Relaxed structures from a DFT study of H2S adsorbed on hydroxylated monoclinic HfO2(-111), with 2.3 terminal OH and 2.3 bridging OH per nm²

They can include metastable forms and reference structures, such as a clean host or a free molecule. Learned potentials proposed many of the starting structures, and made any amorphous part.

A slab (H14Hf36O78S), relaxed in r2SCAN+rVV10 with the first 45 atoms held:
129
Lattice="11.8704 0 0 -4.9449 11.0328 0 0 0 28" pbc="T T F"
H 5.751 0.775 5.004
H 0.148 4.439 5
H 6.411 8.122 5.001
O 6.536 0.742 5.556
O 0.933 4.409 5.553
O 7.196 8.091 5.554
H 7.313 2.317 5.789
H 1.708 5.995 5.787
H -3.897 9.674 5.787
O 7.827 3.063 6.194
O 2.221 6.74 6.193
O -3.384 10.418 6.194
O 10.59 0.437 6.717
O 4.985 4.115 6.717
O -0.62 7.793 6.717
O 4.18 0.523 6.891
O -1.425 4.201 6.891
O 4.84 7.878 6.891
O 1.743 1.992 7.309
Hf 9.5 2.307 7.263
O 8.008 5.67 7.308
Hf 3.895 5.984 7.263
O 2.403 9.348 7.307
Hf -1.71 9.662 7.263
Hf 6.26 0.164 7.485
O 8.253 0.694 7.528
Hf 3.756 2.563 7.468
Hf 0.655 3.841 7.484
O 2.648 4.372 7.528
Hf -1.849 6.241 7.467
Hf 6.92 7.519 7.484
O -2.957 8.05 7.527
Hf 4.416 9.918 7.467
Hf 0.508 0.409 7.787
Hf 6.774 4.087 7.787
Hf 1.168 7.764 7.787
O 5.817 2.115 8.188
O 0.213 5.793 8.187
O 6.478 9.47 8.187
O -0.555 2.245 8.378
O 5.71 5.923 8.378
O 0.104 9.6 8.378
O 8.502 3.201 8.729
O 2.897 6.879 8.728
O -2.708 10.556 8.728
O 3.698 2.773 9.44
O -1.902 6.444 9.434
O 4.359 10.124 9.433
O 6.611 0.154 9.791
O 1.016 3.825 9.797
O 7.274 7.503 9.782
O 0.205 0.3 9.939
O 6.471 3.977 9.942
O 0.867 7.652 9.941
Hf 5.477 1.988 10.316
Hf -0.107 5.652 10.298
Hf 6.151 9.331 10.294
Hf -0.264 2.28 10.546
Hf 5.998 5.955 10.544
Hf 0.393 9.635 10.543
O 4.22 0.41 10.615
O -1.379 4.092 10.609
O 4.882 7.77 10.607
O 9.624 1.682 10.676
Hf 8.515 3.497 10.746
O 4.025 5.359 10.69
O -1.584 9.035 10.676
Hf 2.906 7.171 10.751
Hf -2.702 10.848 10.752
Hf 8.36 0.117 10.98
Hf 2.774 3.785 11.016
Hf -2.847 7.475 10.981
O 8.04 5.474 11.348
O 2.429 9.153 11.35
O 1.767 1.791 11.363
O 7.238 1.952 11.515
O 1.637 5.625 11.517
O -3.979 9.301 11.5
O -1.054 6.682 11.848
O 5.206 10.358 11.848
O 4.542 2.98 11.882
O -0.287 2.536 12.577
O 6.003 6.248 12.568
O 0.386 9.901 12.576
O 8.822 3.531 12.908
O 3.193 7.224 12.915
O -2.415 10.86 12.911
O 2.423 3.651 13.119
O -3.175 7.341 13.082
O 3.078 11.017 13.085
Hf 1.463 1.672 13.511
Hf 7.74 5.366 13.494
Hf 2.131 9.04 13.504
O -0.013 5.074 13.748
O 5.603 1.395 13.804
Hf 7.593 1.942 13.76
Hf 1.984 5.613 13.805
Hf -1.112 6.891 13.811
O 6.256 8.754 13.75
Hf -3.622 9.279 13.807
Hf 5.153 10.57 13.81
Hf 4.474 3.214 13.912
O 6.519 3.784 13.929
O 0.236 0.094 14.011
Hf -1.256 3.473 14.039
Hf 5.001 7.157 14.024
O 0.9 7.456 14.003
Hf -0.61 10.821 14.034
O 9.643 1.571 14.407
O 4.052 5.286 14.377
O -1.544 8.925 14.413
O 3.235 1.608 14.565
O -2.348 5.343 14.575
O 3.92 9.029 14.574
O 0.412 2.71 15.101
O 6.667 6.371 15.109
O 1.076 10.059 15.11
H 0.932 3.46 15.498
H 7.187 7.119 15.508
H 1.59 10.786 15.522
O 1.706 5.006 15.728
O 7.968 8.671 15.73
O 7.321 1.459 15.772
H 8.135 1.431 16.284
H 2.486 4.941 16.286
H -3.115 8.636 16.279
H 6.104 2.401 16.436
H 5.787 4.368 16.5
S 5.025 3.27 16.673

A slab (H14Hf36O78S), relaxed in r2SCAN+rVV10 with the first 45 atoms held:
129
Lattice="11.8704 0 0 -4.9449 11.0328 0 0 0 28" pbc="T T F"
H 5.751 0.775 5.004
H 0.148 4.439 5
H 6.411 8.122 5.001
O 6.536 0.742 5.556
O 0.933 4.409 5.553
O 7.196 8.091 5.554
H 7.313 2.317 5.789
H 1.708 5.995 5.787
H -3.897 9.674 5.787
O 7.827 3.063 6.194
O 2.221 6.74 6.193
O -3.384 10.418 6.194
O 10.59 0.437 6.717
O 4.985 4.115 6.717
O -0.62 7.793 6.717
O 4.18 0.523 6.891
O -1.425 4.201 6.891
O 4.84 7.878 6.891
O 1.743 1.992 7.309
Hf 9.5 2.307 7.263
O 8.008 5.67 7.308
Hf 3.895 5.984 7.263
O 2.403 9.348 7.307
Hf -1.71 9.662 7.263
Hf 6.26 0.164 7.485
O 8.253 0.694 7.528
Hf 3.756 2.563 7.468
Hf 0.655 3.841 7.484
O 2.648 4.372 7.528
Hf -1.849 6.241 7.467
Hf 6.92 7.519 7.484
O -2.957 8.05 7.527
Hf 4.416 9.918 7.467
Hf 0.508 0.409 7.787
Hf 6.774 4.087 7.787
Hf 1.168 7.764 7.787
O 5.817 2.115 8.188
O 0.213 5.793 8.187
O 6.478 9.47 8.187
O -0.555 2.245 8.378
O 5.71 5.923 8.378
O 0.104 9.6 8.378
O 8.502 3.201 8.729
O 2.897 6.879 8.728
O -2.708 10.556 8.728
O 3.699 2.773 9.441
O -1.902 6.444 9.434
O 4.359 10.125 9.433
O 6.611 0.155 9.792
O 1.016 3.826 9.797
O 7.274 7.503 9.781
O 0.204 0.3 9.938
O 6.471 3.977 9.942
O 0.866 7.652 9.941
Hf 5.476 1.989 10.317
Hf -0.106 5.652 10.297
Hf 6.151 9.331 10.294
Hf -0.265 2.28 10.545
Hf 5.998 5.955 10.545
Hf 0.393 9.634 10.542
O 4.22 0.41 10.616
O -1.38 4.092 10.609
O 4.882 7.77 10.607
O 9.623 1.683 10.676
Hf 8.515 3.499 10.747
O 4.025 5.358 10.69
O -1.584 9.035 10.676
Hf 2.907 7.171 10.751
Hf -2.702 10.847 10.751
Hf 8.36 0.117 10.98
Hf 2.774 3.785 11.017
Hf -2.848 7.473 10.982
O 2.43 9.153 11.348
O 1.765 1.791 11.362
O 8.039 5.475 11.351
O 7.237 1.954 11.518
O 1.637 5.624 11.517
O -3.979 9.301 11.498
O -1.053 6.681 11.848
O 5.205 10.36 11.847
O 4.543 2.981 11.886
O -0.291 2.538 12.577
O 6 6.245 12.569
O 0.387 9.898 12.574
O 8.815 3.532 12.91
O 3.193 7.225 12.915
O -2.417 10.858 12.908
O 2.42 3.649 13.119
O -3.175 7.343 13.082
O 3.078 11.017 13.086
Hf 1.461 1.672 13.508
Hf 7.736 5.369 13.503
Hf 2.132 9.037 13.503
O 6.254 8.758 13.745
O 5.603 1.392 13.802
Hf 7.593 1.944 13.756
O -0.012 5.073 13.753
Hf 1.987 5.612 13.802
Hf -1.112 6.891 13.811
Hf -3.623 9.281 13.806
Hf 5.151 10.569 13.809
Hf 4.476 3.214 13.918
O 0.234 0.096 14.009
Hf -1.257 3.474 14.04
O 6.517 3.782 13.958
Hf 5.004 7.155 14.028
O 0.901 7.455 14.004
Hf -0.61 10.819 14.028
O 9.639 1.572 14.41
O 4.053 5.283 14.365
O -1.544 8.925 14.413
O 3.229 1.604 14.563
O -2.346 5.344 14.574
O 3.919 9.029 14.576
O 0.411 2.711 15.103
O 6.677 6.389 15.095
O 1.071 10.056 15.11
H 0.933 3.46 15.497
H 7.192 7.133 15.504
H 1.588 10.778 15.524
O 1.722 5.006 15.729
O 7.968 8.689 15.733
O 7.32 1.469 15.778
H 8.129 1.461 16.298
H 2.514 4.965 16.271
H -3.113 8.644 16.277
H 6.159 2.361 16.398
S 5.052 3.21 16.685
H 4.268 2.188 17.066

A slab (H14Hf36O78S), relaxed in r2SCAN+rVV10 with the first 45 atoms held:
129
Lattice="11.8704 0 0 -4.9449 11.0328 0 0 0 28" pbc="T T F"
H 5.751 0.775 5.004
H 0.148 4.439 5
H 6.411 8.122 5.001
O 6.536 0.742 5.556
O 0.933 4.409 5.553
O 7.196 8.091 5.554
H 7.313 2.317 5.789
H 1.708 5.995 5.787
H -3.897 9.674 5.787
O 7.827 3.063 6.194
O 2.221 6.74 6.193
O -3.384 10.418 6.194
O 10.59 0.437 6.717
O 4.985 4.115 6.717
O -0.62 7.793 6.717
O 4.18 0.523 6.891
O -1.425 4.201 6.891
O 4.84 7.878 6.891
O 1.743 1.992 7.309
Hf 9.5 2.307 7.263
O 8.008 5.67 7.308
Hf 3.895 5.984 7.263
O 2.403 9.348 7.307
Hf -1.71 9.662 7.263
Hf 6.26 0.164 7.485
O 8.253 0.694 7.528
Hf 3.756 2.563 7.468
Hf 0.655 3.841 7.484
O 2.648 4.372 7.528
Hf -1.849 6.241 7.467
Hf 6.92 7.519 7.484
O -2.957 8.05 7.527
Hf 4.416 9.918 7.467
Hf 0.508 0.409 7.787
Hf 6.774 4.087 7.787
Hf 1.168 7.764 7.787
O 5.817 2.115 8.188
O 0.213 5.793 8.187
O 6.478 9.47 8.187
O -0.555 2.245 8.378
O 5.71 5.923 8.378
O 0.104 9.6 8.378
O 8.502 3.201 8.729
O 2.897 6.879 8.728
O -2.708 10.556 8.728
O 3.701 2.767 9.435
O -1.908 6.437 9.433
O 4.356 10.12 9.434
O 6.614 0.149 9.789
O 1.007 3.828 9.791
O 7.271 7.499 9.785
O 0.204 0.302 9.94
O 6.471 3.976 9.938
O 0.866 7.652 9.938
Hf 5.493 1.978 10.297
Hf -0.113 5.652 10.294
Hf 6.15 9.332 10.293
Hf 5.996 5.952 10.546
Hf 0.393 9.631 10.545
O 4.228 0.413 10.62
Hf -0.27 2.279 10.57
O -1.38 4.09 10.623
O 4.884 7.767 10.62
O 9.625 1.681 10.681
O 4.017 5.359 10.674
O -1.584 9.035 10.67
Hf -2.699 10.85 10.746
Hf 8.516 3.494 10.756
Hf 2.905 7.17 10.753
Hf 8.361 0.117 10.986
Hf 2.755 3.796 10.986
Hf -2.851 7.476 10.977
O 1.776 1.796 11.345
O 8.033 5.467 11.359
O 2.431 9.145 11.356
O 7.241 1.956 11.508
O 1.626 5.628 11.515
O -3.975 9.31 11.493
O 4.554 3.008 11.847
O -1.051 6.684 11.84
O 5.209 10.359 11.842
O -0.283 2.526 12.603
O 5.974 6.202 12.579
O 0.38 9.879 12.577
O 3.194 7.195 12.925
O -2.401 10.867 12.913
O 8.82 3.527 12.952
O 2.431 3.66 13.084
O -3.187 7.351 13.061
O 3.081 11.007 13.082
Hf 1.474 1.668 13.491
Hf 7.731 5.362 13.507
Hf 2.132 9.032 13.512
O 5.605 1.388 13.736
O 6.254 8.736 13.736
Hf 7.598 1.922 13.805
Hf 4.499 3.206 13.809
O -0.019 5.065 13.79
Hf 1.98 5.598 13.811
Hf -1.114 6.906 13.796
Hf -3.623 9.279 13.799
Hf 5.155 10.559 13.805
O 0.244 0.081 13.996
O 6.51 3.769 14.007
Hf 5.002 7.141 14.039
O 0.905 7.446 14.009
Hf -0.596 10.823 14.033
Hf -1.268 3.469 14.115
O 9.667 1.534 14.406
O 4.043 5.242 14.427
O -1.549 8.923 14.412
O 3.278 1.654 14.561
O -2.36 5.405 14.552
O 3.922 9.013 14.577
O 0.513 2.669 15.073
O 6.679 6.389 15.101
O 1.079 10.066 15.1
H 1.022 3.416 15.473
H 7.197 7.14 15.497
H 1.594 10.817 15.498
O 7.308 1.339 15.737
O 7.963 8.687 15.729
O 1.68 5.029 15.769
H 8.109 1.271 16.263
H 2.487 5.004 16.293
H -3.111 8.642 16.264
H -0.542 4.631 16.818
S -1.633 3.835 16.904
H -0.883 2.793 17.311
